Relaxed structures from a DFT study of Ga on S's site in free-standing monolayer 2H-MoS2

They can include metastable forms and reference structures, such as a clean host or a free molecule. Learned potentials proposed many of the starting structures, and made any amorphous part.

A slab (GaMo81S161, charge -1, net moment 2 μB), relaxed in r2SCAN+rVV10:
243
Lattice="28.5506 0 0 -14.2753 24.7256 0 0 0 19" pbc="T T F"
S 0 1.831 7.485
S 3.195 1.826 7.526
S 25.357 1.826 7.523
S -1.592 4.6 7.523
S 1.592 4.6 7.525
S -12.673 23.795 7.528
S 12.675 23.794 7.525
S 6.354 1.83 7.596
S 9.521 1.83 7.624
S 12.691 1.831 7.636
S 15.86 1.831 7.636
S 19.029 1.83 7.623
S 22.197 1.83 7.593
S 4.763 4.581 7.589
S 7.933 4.579 7.618
S 11.105 4.579 7.635
S 14.275 4.579 7.641
S 17.446 4.579 7.635
S 20.616 4.579 7.617
S 23.787 4.581 7.586
S -3.176 7.335 7.592
S 0 7.345 7.578
S 3.176 7.334 7.594
S 6.346 7.329 7.619
S 9.518 7.327 7.635
S 12.69 7.326 7.643
S 15.861 7.326 7.643
S 19.033 7.327 7.634
S 22.204 7.329 7.617
S -4.76 10.078 7.623
S -1.588 10.086 7.611
S 1.588 10.086 7.611
S 4.76 10.078 7.625
S 7.931 10.075 7.635
S 11.103 10.074 7.643
S 14.275 10.073 7.646
S 17.447 10.074 7.643
S 20.619 10.075 7.635
S -6.345 12.822 7.636
S -3.173 12.826 7.63
S 0 12.829 7.627
S 3.173 12.826 7.63
S 6.345 12.822 7.636
S 9.517 12.821 7.641
S 12.689 12.82 7.643
S 15.862 12.82 7.643
S 19.034 12.821 7.641
S -7.929 15.567 7.636
S -4.757 15.569 7.636
S -1.586 15.571 7.636
S 1.586 15.571 7.636
S 4.757 15.569 7.636
S 7.929 15.567 7.636
S 11.102 15.567 7.635
S 14.275 15.567 7.634
S 17.449 15.567 7.635
S -9.514 18.312 7.624
S -6.34 18.312 7.63
S -3.169 18.314 7.636
S 0 18.315 7.638
S 3.169 18.314 7.636
S 6.34 18.312 7.63
S 9.513 18.312 7.623
S 12.688 18.313 7.618
S 15.863 18.313 7.618
S -11.098 21.056 7.596
S -7.921 21.056 7.612
S -4.751 21.058 7.627
S -1.584 21.061 7.636
S 1.584 21.061 7.636
S 4.751 21.058 7.627
S 7.921 21.055 7.611
S 11.098 21.056 7.595
S 14.275 21.058 7.589
S -9.501 23.801 7.581
S -6.333 23.805 7.612
S -3.167 23.807 7.63
S 0 23.808 7.636
S 3.167 23.807 7.63
S 6.333 23.805 7.611
S 9.502 23.8 7.579
Mo 0 0.02 9.026
Mo -1.57 2.739 9.023
Mo 1.57 2.737 9.024
Mo 3.164 0.007 9.103
Mo 22.209 -0.002 9.148
Mo 25.389 0.006 9.1
Mo 4.745 2.741 9.129
Mo 23.806 2.741 9.125
Mo -3.161 5.486 9.125
Mo -0.001 5.483 9.099
Mo 3.16 5.486 9.128
Mo -1.584 8.241 9.147
Mo 1.584 8.24 9.148
Mo -12.691 21.994 9.129
Mo 9.517 21.981 9.149
Mo 12.691 21.994 9.128
Mo 6.343 -0.001 9.151
Mo 12.689 -0.001 9.19
Mo 15.862 -0.001 9.19
Mo 19.035 -0.002 9.178
Mo 7.924 2.743 9.169
Mo 11.1 2.745 9.188
Mo 14.275 2.746 9.194
Mo 17.451 2.745 9.188
Mo 20.627 2.743 9.167
Mo 6.336 5.49 9.164
Mo 9.512 5.491 9.186
Mo 12.688 5.493 9.195
Mo 15.863 5.493 9.195
Mo 19.039 5.492 9.184
Mo 22.214 5.49 9.161
Mo -4.752 8.238 9.167
Mo 4.751 8.238 9.169
Mo 7.925 8.239 9.186
Mo 11.1 8.24 9.196
Mo 14.275 8.241 9.2
Mo 17.45 8.24 9.196
Mo 20.625 8.239 9.184
Mo -6.341 10.988 9.188
Mo -3.17 10.989 9.178
Mo 0 10.99 9.172
Mo 3.169 10.989 9.178
Mo 6.341 10.988 9.188
Mo 9.514 10.989 9.195
Mo 12.688 10.99 9.2
Mo 15.862 10.99 9.2
Mo 19.036 10.989 9.195
Mo -7.929 13.737 9.194
Mo -4.757 13.737 9.19
Mo -1.586 13.737 9.187
Mo 1.586 13.737 9.187
Mo 4.757 13.737 9.19
Mo 7.929 13.737 9.194
Mo 11.102 13.739 9.195
Mo 14.275 13.74 9.196
Mo 17.448 13.739 9.195
Mo -9.516 16.487 9.188
Mo -6.343 16.485 9.19
Mo -3.171 16.484 9.192
Mo 0 16.484 9.193
Mo 3.171 16.484 9.192
Mo 6.343 16.485 9.19
Mo 9.516 16.487 9.188
Mo 12.689 16.49 9.184
Mo 15.862 16.49 9.186
Mo -11.103 19.239 9.169
Mo -7.929 19.233 9.178
Mo -4.757 19.231 9.187
Mo -1.586 19.231 9.193
Mo 1.586 19.231 9.193
Mo 4.757 19.231 9.187
Mo 7.93 19.233 9.178
Mo 11.103 19.239 9.169
Mo 14.275 19.241 9.164
Mo -9.517 21.981 9.151
Mo -6.344 21.978 9.173
Mo -3.172 21.977 9.187
Mo 0 21.977 9.192
Mo 3.172 21.977 9.187
Mo 6.344 21.978 9.172
Mo -4.76 24.723 9.178
S 3.092 1.83 10.649
S 25.458 1.83 10.645
S -1.545 4.511 10.646
S 1.542 4.51 10.646
S -12.727 23.882 10.648
S 12.727 23.882 10.648
S 6.314 1.828 10.706
S 9.503 1.828 10.733
S 12.685 1.83 10.746
S 15.866 1.83 10.746
S 19.048 1.829 10.733
S 22.238 1.828 10.703
S 4.729 4.563 10.694
S 7.912 4.571 10.728
S 11.094 4.575 10.745
S 17.456 4.575 10.745
S 20.639 4.571 10.726
S 23.821 4.562 10.69
S -3.154 7.301 10.702
S -0.001 7.295 10.683
S 3.153 7.301 10.704
S 6.328 7.314 10.728
S 9.507 7.32 10.745
S 19.044 7.32 10.744
S 22.222 7.313 10.726
S -4.749 10.062 10.733
S -1.582 10.058 10.721
S 1.581 10.058 10.722
S 4.748 10.062 10.734
S 7.923 10.068 10.745
S 20.628 10.068 10.745
S -6.341 12.818 10.746
S -3.169 12.815 10.741
S 0 12.813 10.738
S 3.169 12.815 10.741
S 6.341 12.818 10.746
S -7.931 15.573 10.746
S -4.758 15.568 10.747
S -1.586 15.566 10.747
S 1.586 15.566 10.747
S 4.758 15.568 10.747
S 7.931 15.573 10.746
S 11.104 15.578 10.745
S 14.275 15.58 10.744
S 17.447 15.578 10.745
S -9.521 18.329 10.733
S -6.348 18.321 10.741
S -3.174 18.317 10.747
S 0 18.315 10.749
S 3.174 18.317 10.747
S 6.348 18.321 10.741
S 9.522 18.329 10.733
S 12.692 18.335 10.728
S 15.859 18.335 10.728
S -11.116 21.091 10.706
S -7.941 21.073 10.723
S -4.765 21.066 10.738
S -1.588 21.063 10.747
S 1.588 21.063 10.747
S 4.765 21.066 10.738
S 7.942 21.074 10.722
S 11.115 21.092 10.705
S 14.275 21.097 10.694
S -9.543 23.825 10.687
S -6.359 23.813 10.723
S -3.179 23.81 10.741
S 0 23.81 10.747
S 3.179 23.81 10.741
S 6.36 23.813 10.722
S 9.544 23.826 10.684
S 14.275 4.576 10.75
S 12.686 7.323 10.753
S 15.865 7.323 10.753
S 11.099 10.072 10.753
S 14.275 10.073 10.755
S 17.452 10.072 10.753
S 9.515 12.822 10.75
S 12.688 12.825 10.753
S 15.862 12.825 10.753
S 19.036 12.822 10.75
Ga 0.003 1.833 11.515

A slab (GaMo36S71, charge -2, net moment 1 μB), relaxed in rev-vdW-DF2:
108
Lattice="19.0201 0 0 -9.5101 16.4719 0 0 0 19" pbc="T T F"
S 0.001 1.83 7.848
S 3.197 1.809 7.802
S 6.348 1.823 7.826
S 9.509 1.826 7.83
S 12.672 1.823 7.821
S 15.826 1.81 7.798
S -1.58 4.609 7.797
S 1.58 4.607 7.801
S 4.752 4.573 7.825
S 7.924 4.572 7.832
S 11.094 4.573 7.829
S 14.267 4.575 7.82
S -3.168 7.333 7.82
S 0 7.337 7.817
S 3.168 7.331 7.823
S 6.337 7.322 7.832
S 9.509 7.321 7.833
S 12.682 7.323 7.829
S -4.752 10.07 7.829
S -1.583 10.075 7.826
S 1.583 10.074 7.826
S 4.751 10.068 7.83
S 7.923 10.069 7.831
S 11.097 10.069 7.831
S -6.33 12.81 7.825
S -3.163 12.811 7.828
S 0 12.812 7.828
S 3.163 12.81 7.826
S 6.331 12.808 7.823
S 9.511 12.816 7.825
S -7.895 15.547 7.804
S -4.741 15.55 7.822
S 4.742 15.549 7.818
S 7.896 15.545 7.8
S -1.58 15.552 7.828
S 1.579 15.551 7.826
Mo 1.624 2.766 9.344
Mo 17.398 2.77 9.342
Mo 9.508 16.429 9.346
Mo 4.761 2.734 9.384
Mo 7.926 2.74 9.398
Mo 11.095 2.74 9.395
Mo 14.26 2.735 9.378
Mo -3.164 5.502 9.378
Mo -0.001 5.509 9.381
Mo 3.162 5.5 9.382
Mo 6.336 5.489 9.394
Mo 9.51 5.488 9.397
Mo 12.683 5.489 9.39
Mo -4.751 8.24 9.394
Mo -1.583 8.247 9.39
Mo 1.582 8.247 9.391
Mo 4.75 8.24 9.396
Mo 7.923 8.238 9.398
Mo 11.097 8.238 9.397
Mo -6.335 10.984 9.397
Mo -3.165 10.984 9.397
Mo 0 10.986 9.396
Mo 3.166 10.984 9.397
Mo 6.335 10.984 9.396
Mo 9.51 10.986 9.393
Mo -7.913 13.729 9.383
Mo -4.744 13.724 9.395
Mo -1.581 13.725 9.398
Mo 1.581 13.724 9.397
Mo 4.745 13.724 9.391
Mo 7.913 13.728 9.382
Mo -6.324 16.465 9.387
Mo -3.162 16.465 9.395
Mo 0 16.467 9.398
Mo 3.162 16.465 9.391
Mo 6.326 16.463 9.382
S 15.874 1.828 10.945
S -1.571 4.559 10.946
S 1.568 4.557 10.947
S 4.741 4.569 10.949
S 14.279 4.568 10.944
S 9.51 12.828 10.949
S -7.935 15.581 10.95
S 7.932 15.58 10.949
S 3.146 1.828 10.951
S 6.335 1.824 10.962
S 9.511 1.826 10.964
S 12.686 1.824 10.957
S 7.921 4.573 10.962
S 11.1 4.573 10.96
S -3.162 7.32 10.957
S -0.001 7.325 10.955
S 3.16 7.32 10.959
S 6.335 7.319 10.962
S 9.51 7.321 10.963
S 12.685 7.318 10.96
S -4.751 10.068 10.963
S -1.583 10.069 10.964
S 1.583 10.069 10.964
S 4.751 10.069 10.964
S 7.924 10.072 10.962
S 11.095 10.072 10.962
S -6.337 12.82 10.961
S -3.166 12.811 10.966
S 0.001 12.811 10.967
S 3.167 12.812 10.964
S 6.336 12.82 10.959
S -4.751 15.555 10.96
S -1.583 15.554 10.967
S 1.585 15.554 10.964
S 4.752 15.555 10.955
Ga 0.001 1.833 11.203

A slab (GaMo81S161, charge -2, net moment 1 μB), relaxed in r2SCAN+rVV10:
243
Lattice="28.5506 0 0 -14.2753 24.7256 0 0 0 19" pbc="T T F"
S 3.205 1.809 7.822
S 25.348 1.809 7.823
S -1.582 4.619 7.822
S 1.582 4.617 7.823
S -12.654 23.796 7.824
S 12.654 23.794 7.823
S 0 1.832 7.861
S 6.359 1.823 7.857
S 9.523 1.825 7.876
S 12.691 1.828 7.883
S 15.859 1.828 7.883
S 19.027 1.827 7.875
S 22.192 1.823 7.858
S 4.759 4.579 7.854
S 7.932 4.575 7.871
S 11.104 4.576 7.881
S 14.275 4.576 7.885
S 17.447 4.576 7.881
S 20.618 4.575 7.871
S 23.792 4.579 7.854
S -3.172 7.344 7.857
S 3.172 7.343 7.857
S 6.342 7.33 7.871
S 9.515 7.325 7.881
S 12.689 7.325 7.885
S 15.862 7.325 7.885
S 19.035 7.325 7.88
S 22.208 7.33 7.87
S 0 7.351 7.851
S -4.756 10.083 7.876
S -1.585 10.092 7.869
S 1.586 10.092 7.869
S 4.756 10.083 7.876
S 7.928 10.076 7.881
S 11.102 10.074 7.885
S 14.275 10.073 7.887
S 17.449 10.074 7.885
S 20.622 10.076 7.881
S -6.342 12.825 7.883
S -3.171 12.83 7.88
S 0 12.833 7.879
S 3.171 12.83 7.88
S 6.342 12.825 7.883
S 9.515 12.822 7.885
S 12.688 12.822 7.885
S 15.862 12.822 7.885
S 19.036 12.822 7.885
S -7.926 15.568 7.883
S -4.755 15.57 7.884
S -1.585 15.573 7.884
S 1.585 15.573 7.884
S 4.754 15.57 7.884
S 7.926 15.568 7.883
S 11.1 15.569 7.881
S 14.275 15.57 7.88
S 17.451 15.569 7.881
S -9.509 18.312 7.875
S -6.336 18.312 7.88
S -3.167 18.314 7.884
S 0 18.315 7.886
S 3.167 18.314 7.884
S 6.336 18.312 7.88
S 9.509 18.312 7.875
S 12.685 18.316 7.87
S 15.866 18.316 7.87
S -11.088 21.056 7.857
S -7.915 21.055 7.869
S -4.748 21.056 7.879
S -1.583 21.059 7.884
S 1.582 21.059 7.884
S 4.748 21.056 7.879
S 7.915 21.055 7.869
S 11.088 21.055 7.857
S 14.275 21.063 7.854
S -9.496 23.798 7.851
S -6.329 23.801 7.869
S -3.165 23.804 7.88
S 0 23.805 7.884
S 3.165 23.804 7.88
S 6.33 23.801 7.87
S 9.497 23.798 7.852
Mo 1.626 2.768 9.347
Mo 26.928 2.772 9.348
Mo 14.273 24.682 9.349
Mo 4.764 2.736 9.398
Mo 7.933 2.741 9.424
Mo 11.104 2.743 9.435
Mo 14.275 2.744 9.439
Mo 17.447 2.743 9.435
Mo 20.618 2.741 9.424
Mo 23.787 2.736 9.398
Mo -3.165 5.506 9.397
Mo -0.001 5.513 9.396
Mo 3.165 5.505 9.397
Mo 6.34 5.492 9.417
Mo 9.514 5.491 9.432
Mo 12.688 5.492 9.439
Mo 15.862 5.492 9.439
Mo 19.037 5.491 9.432
Mo 22.21 5.492 9.417
Mo -4.754 8.247 9.423
Mo 4.753 8.247 9.424
Mo 7.926 8.241 9.432
Mo 11.1 8.24 9.438
Mo 14.275 8.241 9.441
Mo 17.45 8.241 9.439
Mo 20.625 8.242 9.432
Mo -1.584 8.257 9.415
Mo 1.584 8.257 9.415
Mo -6.341 10.992 9.435
Mo -3.169 10.998 9.432
Mo 0 11.001 9.429
Mo 3.169 10.998 9.432
Mo 6.341 10.992 9.435
Mo 9.514 10.99 9.439
Mo 12.688 10.99 9.441
Mo 15.863 10.99 9.441
Mo 19.037 10.99 9.439
Mo -7.928 13.738 9.439
Mo -4.756 13.74 9.439
Mo -1.585 13.743 9.438
Mo 1.585 13.743 9.438
Mo 4.756 13.74 9.439
Mo 7.928 13.738 9.439
Mo 11.101 13.739 9.439
Mo 14.275 13.739 9.438
Mo 17.449 13.739 9.439
Mo -9.513 16.485 9.435
Mo -6.34 16.484 9.439
Mo -3.17 16.485 9.441
Mo 0 16.486 9.442
Mo 3.17 16.485 9.441
Mo 6.34 16.484 9.439
Mo 9.513 16.485 9.435
Mo 12.688 16.488 9.432
Mo 15.863 16.488 9.432
Mo -11.096 19.233 9.423
Mo -7.923 19.228 9.431
Mo -4.752 19.229 9.438
Mo -1.584 19.23 9.442
Mo 1.584 19.23 9.442
Mo 4.752 19.229 9.438
Mo 7.923 19.228 9.431
Mo 11.096 19.233 9.423
Mo 14.275 19.236 9.417
Mo -12.676 21.98 9.397
Mo -9.503 21.973 9.415
Mo -6.334 21.973 9.429
Mo -3.167 21.974 9.438
Mo 0 21.975 9.441
Mo 3.167 21.974 9.438
Mo 6.334 21.973 9.43
Mo 9.503 21.973 9.415
Mo 12.676 21.979 9.398
Mo -11.087 24.718 9.396
Mo -7.919 24.717 9.415
Mo -4.752 24.718 9.432
Mo -1.584 24.722 9.439
Mo 1.584 24.722 9.439
Mo 4.752 24.721 9.431
Mo 7.919 24.717 9.416
Mo 11.089 24.716 9.396
S 3.143 1.83 10.946
S 25.41 1.83 10.945
S -1.569 4.555 10.946
S 1.568 4.553 10.944
S -12.703 23.838 10.944
S 12.703 23.837 10.946
S 6.335 1.824 10.97
S 9.512 1.826 10.986
S 12.688 1.829 10.993
S 15.863 1.829 10.993
S 19.038 1.828 10.986
S 22.217 1.824 10.97
S 4.74 4.569 10.954
S 7.919 4.573 10.979
S 11.097 4.575 10.99
S 14.275 4.576 10.994
S 17.453 4.575 10.99
S 20.632 4.573 10.979
S 23.811 4.569 10.954
S -3.16 7.322 10.969
S 0 7.328 10.963
S 3.16 7.322 10.969
S 6.333 7.319 10.979
S 9.509 7.322 10.989
S 12.686 7.324 10.994
S 15.864 7.324 10.994
S 19.041 7.322 10.989
S 22.217 7.319 10.978
S -4.751 10.072 10.986
S -1.584 10.076 10.982
S 1.583 10.076 10.982
S 4.751 10.072 10.986
S 7.925 10.07 10.99
S 11.099 10.072 10.994
S 14.275 10.073 10.995
S 17.451 10.072 10.994
S 20.626 10.07 10.99
S -6.341 12.821 10.993
S -3.17 12.823 10.992
S 0 12.824 10.992
S 3.17 12.823 10.992
S 6.341 12.821 10.993
S 9.514 12.822 10.994
S 12.688 12.824 10.994
S 15.862 12.824 10.994
S 19.036 12.822 10.994
S -7.929 15.571 10.993
S -4.756 15.569 10.996
S -1.585 15.57 10.997
S 1.585 15.57 10.997
S 4.756 15.569 10.996
S 7.929 15.571 10.993
S 11.103 15.575 10.99
S 14.275 15.577 10.989
S 17.448 15.575 10.99
S -9.516 18.322 10.985
S -6.342 18.316 10.992
S -3.171 18.315 10.997
S 0 18.315 10.998
S 3.17 18.315 10.997
S 6.342 18.316 10.992
S 9.516 18.321 10.986
S 12.69 18.329 10.978
S 15.861 18.329 10.978
S -11.101 21.076 10.969
S -7.927 21.064 10.982
S -4.756 21.061 10.992
S -1.585 21.061 10.997
S 1.585 21.061 10.997
S 4.755 21.061 10.992
S 7.927 21.064 10.982
S 11.101 21.075 10.969
S 14.276 21.084 10.954
S -9.516 23.81 10.963
S -6.344 23.806 10.982
S -3.172 23.807 10.992
S 0 23.807 10.996
S 3.172 23.807 10.992
S 6.344 23.806 10.982
S 9.517 23.81 10.963
Ga 0.001 1.834 11.178
